Relaxed structures from a DFT study of the aqueous equilibrium [Cr(OH)3(H2O)3] ⇌ [Cr(OH)4(H2O)2]⁻ + H⁺

They can include metastable forms and fragments. Learned potentials proposed many of the starting structures.

A dissolved species (1 Cr, 9 H and 6 O atoms, quartet), relaxed in B3LYP-D4 in a continuum of water:
16
pbc="F F F"
Cr 0.196 0.118 -0.117
O -1.82 0.785 0.138
O -0.723 -1.759 -0.576
O 1.904 -0.728 -0.185
O 0.102 0.588 -1.963
O 0.808 1.811 0.514
O -0.014 -0.54 1.909
H 2.347 -0.565 -1.03
H -2.065 1.506 -0.465
H 0.6 -0.1 2.518
H -0.156 -2.34 -1.109
H 1.774 1.872 0.484
H 0.534 1.437 -2.135
H -2.038 1.104 1.029
H 0.116 -1.493 2.048
H -1.564 -1.699 -1.059

A dissolved species (1 Cr, 9 H and 6 O atoms, quartet), relaxed in B3LYP-D4 in a continuum of water:
16
pbc="F F F"
Cr 0.165 0.056 -0.239
O 1.53 1.362 0.028
O -1.59 -1.167 -0.318
O 0.234 -0.573 1.809
O 1.321 -1.418 -0.598
O -1.197 1.56 0.461
O -0.205 0.489 -2.059
H 2.398 1.041 -0.256
H -1.924 -1.281 -1.223
H -1.463 -2.068 0.024
H 0.543 0.114 2.423
H 0.835 -1.324 1.942
H 1.451 -1.545 -1.549
H -0.746 2.355 0.791
H -1.794 1.285 1.176
H 0.442 1.116 -2.413

A dissolved species (1 Cr, 7 H and 5 O atoms, quartet), relaxed in B3LYP-D4 in a continuum of water:
13
pbc="F F F"
Cr -0.337 0.036 0.054
O -1.879 0.384 -0.954
O 0.558 -1.343 -0.839
O 0.618 1.537 -1.12
O 1.263 0.452 1.422
O -1.174 -0.849 1.482
H 1.32 -0.164 2.171
H -2.036 -1.241 1.274
H 0.26 -2.217 -0.546
H 0.296 1.61 -2.034
H -2.633 -0.197 -0.773
H 2.158 0.494 1.048
H 1.587 1.498 -1.184

A dissolved species with 12 outer waters (1 Cr, 33 H and 18 O atoms, quartet), relaxed in B3LYP-D4 in a continuum of water:
52
pbc="F F F"
Cr 0.455 0.326 0.219
O 1.725 1.721 0.715
O -0.99 -1.095 -0.167
O 0.441 -0.458 2.183
O 1.882 -0.929 -0.221
O -0.998 1.593 0.928
O 0.3 0.948 -1.621
H 2.636 1.453 0.496
H -1.858 -0.768 -0.516
H -0.724 -1.838 -0.767
H 0.87 0.186 2.805
H 0.966 -1.306 2.216
H 1.808 -1.295 -1.113
H -1.172 2.426 0.411
H -1.891 1.228 1.18
H 0.918 1.676 -1.785
O 4.213 0.324 -0.057
H 4.657 0 0.74
H 3.383 -0.231 -0.135
O -1.411 3.816 -0.54
H -1.675 3.306 -1.336
H -0.44 3.98 -0.643
O -0.236 -3.051 -1.886
H -0.984 -3.401 -2.395
H 0.215 -2.394 -2.483
O 1.904 -2.667 1.765
H 1.302 -3.379 1.449
H 2.027 -2.107 0.946
O 1.322 3.984 -0.604
H 1.706 4.712 -0.092
H 1.503 3.152 -0.069
O -2.027 1.829 -2.411
H -2.043 1.895 -3.377
H -1.113 1.469 -2.165
O 1.598 1.672 3.357
H 2.484 1.551 3.73
H 1.738 1.817 2.372
O -3.401 0.587 1.574
H -3.568 0.24 0.672
H -3.048 -0.173 2.095
O -3.343 -0.134 -1.113
H -3.862 -0.714 -1.69
H -2.986 0.593 -1.689
O 0.951 -1.051 -3.241
H 0.68 -0.251 -2.697
H 0.632 -0.884 -4.14
O 0.179 -4.476 0.497
H 0.102 -4.021 -0.37
H 0.584 -5.333 0.294
O -2.072 -1.292 3.09
H -1.177 -1.018 2.782
H -2.16 -2.214 2.805

A dissolved species with 12 outer waters (1 Cr, 33 H and 18 O atoms, quartet), relaxed in B3LYP-D4 in a continuum of water:
52
pbc="F F F"
Cr 0.271 0.425 0.209
O 1.327 2.034 0.566
O -1.002 -1.19 0.075
O 0.31 0.058 2.256
O 1.849 -0.699 -0.058
O -1.475 1.51 0.534
O 0.142 0.746 -1.7
H 1.947 2.244 -0.146
H -1.818 -1.041 -0.472
H -0.604 -2.035 -0.268
H 1.099 0.466 2.688
H 0.265 -0.892 2.551
H 1.784 -1.074 -0.951
H -1.282 2.451 0.764
H -2.059 1.149 1.259
H 0.906 1.258 -2.037
O 4.005 0.751 -0.669
H 3.233 0.184 -0.374
H 4.685 0.128 -0.962
O 2.542 2.058 -2.601
H 2.782 1.78 -3.497
H 3.166 1.575 -2.004
O -0.39 3.947 1.12
H 0.372 3.337 0.884
H -0.45 4.581 0.39
O -2.16 1.29 -2.804
H -2.477 2.144 -2.475
H -1.251 1.159 -2.381
O 0.262 -2.511 3.034
H -0.577 -2.938 2.804
H 0.914 -2.841 2.363
O -3.113 0.508 2.394
H -3.831 0.141 1.817
H -2.695 -0.264 2.804
O 2.016 -3.058 1.051
H 2.038 -2.113 0.693
H 2.936 -3.323 1.198
O 0.529 -1.562 -2.987
H 0.37 -0.68 -2.533
H 1.35 -1.449 -3.488
O -4.992 -0.315 0.606
H -4.41 -0.499 -0.172
H -5.44 -1.155 0.791
O 0.109 -3.405 -0.994
H 0.403 -2.851 -1.757
H 0.883 -3.472 -0.398
O -3.204 -0.754 -1.427
H -2.909 0.02 -1.986
H -3.401 -1.471 -2.049
O 2.516 1.533 2.87
H 2.357 2.262 3.488
H 2.172 1.853 1.984

A dissolved species with 12 outer waters (1 Cr, 33 H and 18 O atoms, quartet), relaxed in B3LYP-D4 in a continuum of water:
52
pbc="F F F"
Cr 0.171 -0.232 -0.65
O 1.516 1.145 -0.318
O -1.341 -1.65 -0.806
O 0.605 -1.154 1.2
O 1.469 -1.428 -1.491
O -1.215 0.913 0.352
O -0.428 0.508 -2.34
H 2.371 0.876 -0.704
H -2.008 -1.425 -1.498
H -1.108 -2.612 -0.893
H 1.16 -0.56 1.766
H 1.111 -1.995 1.064
H 1.22 -1.619 -2.414
H -1.43 1.784 -0.087
H -1.006 1.16 1.294
H -0.153 1.426 -2.48
O -1.991 -0.03 4.41
H -1.554 -0.338 5.218
H -1.921 -0.786 3.772
O -2.884 -0.402 -2.68
H -2.956 -0.792 -3.563
H -2.008 0.081 -2.674
O 1.895 0.964 2.261
H 2.815 1.063 2.546
H 1.862 1.161 1.27
O -1.709 -1.983 2.515
H -0.906 -1.687 2.028
H -2.421 -1.929 1.86
O -0.644 1.758 2.852
H 0.315 1.535 2.851
H -1.082 1.151 3.5
O 1.721 -3.379 0.169
H 1.748 -2.701 -0.585
H 2.612 -3.748 0.259
O 0.853 3.325 -1.654
H 1.481 4.043 -1.487
H 1.172 2.543 -1.108
O 3.824 -0.21 -1.547
H 2.983 -0.754 -1.554
H 4.367 -0.598 -0.845
O -1.677 3.373 -0.615
H -0.777 3.495 -1.006
H -1.625 3.789 0.277
O 0.392 -1.21 -4.22
H -0.368 -1.789 -4.382
H 0.051 -0.514 -3.592
O -1.516 4.228 2.03
H -1.168 3.384 2.407
H -0.83 4.888 2.213
O -0.674 -4.26 -0.801
H 0.24 -4.144 -0.446
H -0.556 -4.661 -1.675

A dissolved species (1 Cr, 8 H and 6 O atoms, charge -1, quartet), relaxed in B3LYP-D4 in a continuum of water:
15
pbc="F F F"
Cr 0.077 -0.092 -0.153
O 0.331 -1.97 -0.542
O 0.672 0.564 -1.873
O 1.834 0.009 0.722
O -0.763 -0.584 1.789
O -0.157 1.95 0.555
O -1.806 -0.019 -0.72
H 1.628 0.442 -1.966
H 0.587 2.518 0.296
H -1.889 0.079 -1.679
H 2.389 -0.751 0.499
H -0.344 -2.277 -1.163
H -1.508 -1.204 1.726
H -0.111 -1.023 2.358
H -0.94 2.358 0.151

A dissolved species (1 Cr, 6 H and 5 O atoms, charge -1, quartet), relaxed in B3LYP-D4 in a continuum of water:
12
pbc="F F F"
Cr -0.311 -0.007 -0.247
O -1.802 -0.89 -1.04
O -0.367 -0.562 1.563
O 0.909 -1.358 -0.945
O -1.286 1.67 -0.133
O 1.429 1.289 0.058
H 2.213 0.844 0.42
H -2.246 1.567 -0.197
H -1.6 -1.819 -1.228
H 0.01 -1.449 1.66
H 1.801 -1.313 -0.573
H 1.25 2.029 0.661

A dissolved species (1 Cr, 4 H and 4 O atoms, charge -1, quartet), relaxed in B3LYP-D4 in a continuum of water:
9
pbc="F F F"
Cr 0.235 0.065 -0.147
O -0.084 -1.618 0.598
O 1.524 0.896 0.982
O -1.156 1.27 0.179
O 0.056 -0.454 -1.969
H -0.501 -2.249 -0.008
H 1.244 1.613 1.57
H -1.033 1.813 0.972
H -0.286 -1.336 -2.177

A dissolved species (1 Cr, 4 H and 4 O atoms, charge -1, quartet), relaxed in B3LYP-D4 in a continuum of water:
9
pbc="F F F"
Cr -0.309 0.105 0.205
O -0.493 0.048 -1.654
O -2.075 -0.527 0.569
O 0.837 -1.209 0.864
O 0.834 1.596 0.531
H 0.29 0.399 -2.105
H 1.752 1.428 0.788
H 1.759 -0.923 0.951
H -2.595 -0.917 -0.149

A dissolved species (1 Cr, 4 H and 4 O atoms, charge -1, quartet), relaxed in B3LYP-D4 in a continuum of water:
9
pbc="F F F"
Cr 0.13 0.262 -0.219
O -0.289 0.882 -1.973
O 1.505 -0.001 1.105
O -0.893 1.349 0.892
O -0.516 -1.472 -0.436
H -1.022 0.491 -2.471
H 2.078 -0.763 0.933
H -0.645 1.276 1.826
H -0.347 -2.025 0.343

A dissolved species (1 Cr, 8 H and 6 O atoms, charge -1, quartet), relaxed in B3LYP-D4 in a continuum of water:
15
pbc="F F F"
Cr 0.19 -0.169 -0.074
O 1.945 -0.978 -0.108
O -0.459 -1.46 1.27
O -1.759 0.755 0.104
O 0.736 1.417 -1.109
O -0.474 -1.14 -1.607
O 0.734 1.025 1.648
H 2.509 -0.491 -0.727
H -0.54 -2.352 0.903
H -2.05 1.202 -0.708
H -2.451 0.105 0.307
H 0.622 1.273 -2.059
H 0.216 -1.717 -1.963
H 0.348 1.916 1.649
H 0.432 0.613 2.474

A dissolved species (1 Cr, 6 H and 5 O atoms, charge -1, quartet), relaxed in B3LYP-D4 in a continuum of water:
12
pbc="F F F"
Cr 0.213 -0.461 0.016
O 0.565 -2.233 0.621
O 0.592 -1.056 -1.804
O -1.674 -0.35 -0.069
O 0.489 0.225 1.817
O 0.495 1.588 -0.712
H 0.483 -2.296 1.584
H 0.424 -0.398 -2.494
H -2.051 -0.21 0.813
H 0.217 1.146 1.942
H 0.139 2.278 -0.128
H 0.107 1.767 -1.585

A dissolved species (1 Cr, 8 H and 6 O atoms, charge -1, quartet), relaxed in B3LYP-D4 in a continuum of water:
15
pbc="F F F"
Cr 0.261 0.045 -0.186
O 0.744 0.883 -1.859
O 0.247 1.737 0.822
O -1.833 0.457 -0.54
O -0.153 -1.668 -1.074
O 2.073 -0.422 0.295
O -0.366 -0.93 1.647
H 0.979 1.808 -1.693
H 1.117 1.927 1.2
H -2.281 -0.338 -0.874
H -2.337 0.729 0.245
H 0.647 -2.117 -1.384
H 2.69 -0.083 -0.369
H -0.96 -1.683 1.498
H -0.828 -0.346 2.27

A dissolved species (1 Cr, 8 H and 6 O atoms, charge -1, quartet), relaxed in B3LYP-D4 in a continuum of water:
15
pbc="F F F"
Cr -0.282 -0.03 -0.307
O -0.176 1.252 -1.753
O -1.958 -0.747 -0.954
O 1.612 0.696 0.445
O -1.126 1.213 0.969
O -0.291 -1.409 1.36
O 0.767 -1.433 -1.211
H 0.635 1.774 -1.671
H -2.686 -0.177 -0.667
H 1.577 0.978 1.374
H 2.323 0.037 0.392
H -1.351 2.054 0.548
H 0.508 -1.957 1.419
H -0.368 -0.967 2.221
H 0.817 -1.283 -2.165

A dissolved species with 12 outer waters (1 Cr, 32 H and 18 O atoms, charge -1, quartet), relaxed in B3LYP-D4 in a continuum of water:
51
pbc="F F F"
Cr -0.038 0.056 0.267
O 0.373 -1.867 0.261
O 0.482 0.326 -1.589
O 1.775 0.451 0.933
O -0.647 -0.115 2.313
O -0.572 2.052 0.559
O -1.93 -0.258 -0.292
H 1.448 0.332 -1.689
H 0.156 2.602 0.931
H -2.199 0.362 -0.985
H 2.45 0.319 0.242
H -0.34 -2.389 -0.139
H -1.639 -0.117 2.367
H -0.338 -0.985 2.672
H -1.04 2.566 -0.153
O -3.308 -0.025 1.912
H -2.91 -0.124 0.989
H -3.783 -0.852 2.08
O -0.436 -1.651 -3.172
H -1.049 -2.143 -2.583
H -0.06 -0.94 -2.578
O 0.625 1.583 4.13
H 0.041 1.833 4.861
H 0.075 1.031 3.528
O 2.614 -2.659 -0.841
H 1.748 -2.37 -0.406
H 3.125 -3.078 -0.134
O -2.078 -0.065 -4.64
H -1.487 -0.71 -4.165
H -1.859 -0.164 -5.578
O 0.641 -2.453 2.852
H 1.415 -1.895 3.095
H 0.6 -2.378 1.856
O -2.164 -2.69 -1.224
H -3.08 -2.926 -1.426
H -2.187 -1.746 -0.865
O 1.691 2.926 1.848
H 1.863 2.006 1.483
H 1.357 2.728 2.746
O 3.391 -0.127 -1.41
H 4.345 -0.01 -1.52
H 3.249 -1.094 -1.241
O -1.954 3.301 -1.366
H -1.776 4.248 -1.458
H -1.538 2.872 -2.167
O -0.677 1.982 -3.301
H -1.221 1.372 -3.845
H -0.204 1.374 -2.657
O 2.597 -0.477 3.271
H 2.328 -0.143 2.361
H 2.124 0.129 3.869

A dissolved species with 12 outer waters (1 Cr, 32 H and 18 O atoms, charge -1, quartet), relaxed in B3LYP-D4 in a continuum of water:
51
pbc="F F F"
Cr 0.282 0.636 0.198
O 1.132 -1.036 -0.379
O 0.742 1.628 -1.426
O 1.946 1.208 1.125
O -0.363 -0.272 1.974
O -0.61 2.388 0.97
O -1.447 0.115 -0.611
H 1.467 2.253 -1.248
H -0.106 2.704 1.758
H -1.757 0.765 -1.262
H 2.546 0.471 1.316
H 0.465 -1.743 -0.367
H -1.313 -0.536 1.943
H 0.157 -1.037 2.34
H -1.552 2.293 1.27
O -1.542 2.721 -2.269
H -1.888 3.263 -1.546
H -0.655 2.397 -1.939
O 3.079 -1.655 1.217
H 2.355 -1.47 0.53
H 3.67 -2.311 0.82
O 1.137 -2.275 2.988
H 1.41 -2.058 3.892
H 1.946 -2.138 2.43
O -1.46 -2.521 -0.991
H -1.483 -1.523 -0.976
H -1.113 -2.776 -1.876
O -3.192 2.142 1.805
H -3.271 2.382 2.74
H -3.318 1.165 1.776
O -3.017 -0.545 1.356
H -3.383 -1.437 1.172
H -2.525 -0.288 0.514
O 3.092 3.083 -0.342
H 2.72 2.381 0.272
H 2.843 3.926 0.066
O -0.266 -3.12 -3.443
H 0.563 -2.592 -3.284
H 0.03 -4.039 -3.517
O 1.039 0.862 -3.933
H 1.71 1.446 -4.316
H 0.932 1.174 -2.981
O 1.213 2.911 2.959
H 0.973 2.456 3.78
H 1.612 2.199 2.367
O -3.682 -3.125 0.438
H -3.457 -3.834 1.059
H -2.882 -3.025 -0.139
O 1.89 -1.557 -2.895
H 1.658 -1.329 -1.95
H 1.674 -0.731 -3.386

A dissolved species with 12 outer waters (1 Cr, 32 H and 18 O atoms, charge -1, quartet), relaxed in B3LYP-D4 in a continuum of water:
51
pbc="F F F"
Cr -0.078 0.108 0.595
O -0.067 -1.846 0.443
O 0.53 0.418 -1.243
O 1.762 0.046 1.366
O -0.891 -0.006 2.536
O 0.061 2.164 0.962
O -1.957 0.225 -0.01
H 1.441 0.75 -1.229
H 0.903 2.538 0.594
H -2.014 0.275 -0.975
H 2.056 -0.875 1.437
H -0.553 -2.156 -0.346
H -1.193 -0.931 2.723
H -0.2 0.217 3.206
H -0.648 2.718 0.537
O -3.66 2.057 0.818
H -3.033 1.326 0.524
H -4.493 1.879 0.356
O -0.956 2.201 -2.535
H -0.384 2.654 -3.172
H -0.362 1.543 -2.063
O -1.763 3.682 -0.353
H -1.547 3.221 -1.2
H -2.565 3.224 -0.009
O 1.363 0.774 3.856
H 1.656 0.513 2.927
H 1.784 0.135 4.449
O 0.745 -1.411 -3.066
H 0.603 -0.99 -3.927
H 0.618 -0.677 -2.374
O 3.347 -1.596 -1.915
H 3.052 -2.093 -1.113
H 2.531 -1.538 -2.455
O 3.568 0.811 -0.412
H 2.928 0.52 0.306
H 3.568 0.055 -1.042
O 2.308 3.223 -0.192
H 2.825 2.418 -0.437
H 2.014 3.6 -1.035
O -1.636 -2.625 2.443
H -0.99 -2.483 1.691
H -2.492 -2.397 2.015
O -3.697 -1.608 0.842
H -3.045 -0.923 0.504
H -4.382 -1.095 1.295
O 2.356 -2.805 0.362
H 2.333 -3.767 0.467
H 1.389 -2.5 0.373
O -1.339 -2.813 -1.974
H -1.193 -3.766 -2.062
H -0.604 -2.393 -2.484

A dissolved species with 12 outer waters (1 Cr, 32 H and 18 O atoms, charge -1, quartet), relaxed in B3LYP-D4 in a continuum of water:
51
pbc="F F F"
Cr -0.02 0.03 0.622
O 0.242 -1.913 0.722
O 0.679 0.13 -1.193
O 1.756 0.327 1.48
O -0.947 0.013 2.526
O -0.235 2.105 0.829
O -1.874 -0.08 -0.082
H 1.63 -0.079 -1.251
H 0.308 2.7 0.245
H -1.93 0.051 -1.045
H 2.286 -0.486 1.479
H -0.197 -2.389 -0.007
H -1.211 -0.91 2.763
H -0.31 0.315 3.22
H -1.179 2.38 0.745
O -0.525 -1.484 -2.956
H -0.035 -0.922 -2.287
H -1.285 -0.92 -3.188
O -1.342 -3.486 -1.25
H -2.099 -3.13 -0.738
H -1.123 -2.783 -1.909
O 2.821 -2.32 0.583
H 1.812 -2.273 0.619
H 3.064 -3.238 0.769
O 1.349 3.605 -0.755
H 2.144 3.067 -0.522
H 1.001 3.205 -1.584
O -2.302 0.76 -2.923
H -3.082 1.287 -3.147
H -1.537 1.383 -2.947
O -1.458 -2.664 2.631
H -0.734 -2.522 1.954
H -2.26 -2.648 2.068
O 0.108 2.115 -2.75
H 0.593 1.992 -3.58
H 0.374 1.33 -2.159
O -3.217 -2.245 0.458
H -4.156 -2.1 0.273
H -2.748 -1.368 0.253
O 1.196 0.874 3.976
H 1.529 0.727 3.034
H 1.189 1.835 4.101
O 3.329 1.888 0.107
H 2.723 1.326 0.699
H 4.027 2.23 0.685
O -2.964 2.215 0.582
H -2.668 1.276 0.361
H -3.364 2.159 1.462
O 3.564 -0.504 -1.386
H 3.67 0.331 -0.883
H 3.406 -1.192 -0.701

A dissolved species with 12 outer waters (1 Cr, 32 H and 18 O atoms, charge -1, quartet), relaxed in B3LYP-D4 in a continuum of water:
51
pbc="F F F"
Cr -0.333 -0.352 0.014
O 0.129 -2.157 -0.573
O 0.14 0.428 -1.728
O 1.513 -0.164 0.718
O -1.019 -1.056 1.869
O -0.674 1.516 0.83
O -2.213 -0.505 -0.616
H 1.056 0.206 -1.954
H -0.531 1.683 1.796
H -2.207 -0.783 -1.548
H 2.073 -0.886 0.397
H -0.598 -2.584 -1.049
H -1.855 -1.57 1.767
H -0.406 -1.6 2.433
H -1.168 2.276 0.431
O 2.635 2.032 -0.338
H 2.185 1.247 0.092
H 1.912 2.521 -0.778
O 2.432 -2.254 -2.032
H 1.578 -2.187 -1.531
H 2.711 -1.328 -2.187
O -1.437 -0.721 -3.516
H -0.805 -0.249 -2.895
H -1.906 -0.014 -3.982
O -3.348 -2.204 1.004
H -3.031 -1.56 0.293
H -4.15 -1.807 1.374
O 0.728 -2.438 3.386
H 1.082 -2.957 2.62
H 1.313 -1.652 3.467
O 1.908 0.069 3.258
H 2.822 0.343 3.42
H 1.805 -0.006 2.245
O 0.342 3.023 -1.89
H 0.221 2.017 -1.874
H 0.533 3.251 -2.812
O 1.44 -3.741 1.089
H 0.905 -3.18 0.448
H 1.055 -4.628 1.037
O -1.938 3.531 -0.447
H -2.649 2.917 -0.754
H -1.218 3.472 -1.117
O 3.294 0.409 -2.466
H 3.016 0.87 -3.271
H 3.126 1.051 -1.73
O -3.797 1.591 -0.919
H -4.184 1.476 -1.8
H -3.193 0.794 -0.791
O -0.141 1.852 3.463
H 0.658 1.265 3.494
H 0.19 2.742 3.657

A dissolved species with 12 outer waters (1 Cr, 32 H and 18 O atoms, charge -1, quartet), relaxed in B3LYP-D4 in a continuum of water:
51
pbc="F F F"
Cr -0.124 0.166 0.076
O 0.543 -1.348 -0.95
O 0.093 1.439 -1.398
O 1.701 0.491 0.779
O -0.574 -0.998 1.756
O -0.764 1.749 1.365
O -2.032 -0.143 -0.429
H 0.986 1.407 -1.796
H -0.585 2.62 0.924
H -2.227 0.251 -1.294
H 2.386 0.112 0.209
H -0.001 -1.548 -1.736
H -0.834 -1.949 1.614
H 0.161 -0.983 2.417
H -1.747 1.688 1.494
O 3.059 -0.984 -1.556
H 3.433 -1.751 -2.012
H 2.085 -1.195 -1.393
O 1.669 -0.468 3.235
H 1.828 -0.125 2.304
H 1.344 0.331 3.695
O 2.711 1.482 -2.625
H 2.927 0.56 -2.338
H 2.609 1.428 -3.587
O 0.165 3.796 -0.138
H 0.156 2.996 -0.739
H 1.001 3.688 0.37
O 2.34 2.979 1.457
H 2.135 2.038 1.17
H 1.947 3.024 2.346
O -1.191 -1.991 -3.243
H -1.819 -2.295 -2.554
H -1.385 -1.032 -3.35
O 1.181 -3.711 0.048
H 0.971 -2.796 -0.313
H 1.89 -3.572 0.693
O -3.408 1.195 1.341
H -3.666 0.604 2.064
H -2.996 0.597 0.637
O -1.293 -3.554 1.26
H -1.862 -3.336 0.484
H -0.417 -3.777 0.863
O -2.7 -2.608 -0.918
H -3.666 -2.675 -0.935
H -2.49 -1.641 -0.685
O 0.604 2.126 3.769
H 0.013 2.469 4.455
H 0.035 1.991 2.976
O -1.615 0.757 -3.248
H -1.668 1.407 -3.964
H -0.913 1.093 -2.601
